Relaxed structures: bilayer Bi3Te4

The layers stand free in vacuum.

The bilayer (6 Bi and 8 Te atoms), relaxed in r2SCAN+rVV10:
14
Lattice="4.5669 0 0 -2.2835 3.9551 0 0 0 38.88" pbc="T T F"
Te 0 0 7.457
Bi 2.283 1.318 9.002
Te 0 2.637 11.026
Bi 0 0 12.786
Te 2.283 1.318 14.535
Bi 0 2.637 16.556
Te 0 0 18.115
Te 2.283 1.318 20.765
Bi 0 2.637 22.324
Te 0 0 24.345
Bi 2.283 1.318 26.094
Te 0 2.637 27.854
Bi 0 0 29.878
Te 2.283 1.318 31.423

One layer alone (3 Bi and 4 Te atoms), relaxed in r2SCAN+rVV10:
7
Lattice="4.5669 0 0 -2.2835 3.9551 0 0 0 38.88" pbc="T T F"
Te 2.283 1.318 20.769
Bi 0 2.637 22.309
Te 0 0 24.342
Bi 2.283 1.318 26.098
Te 0 2.637 27.853
Bi 0 0 29.886
Te 2.283 1.318 31.427
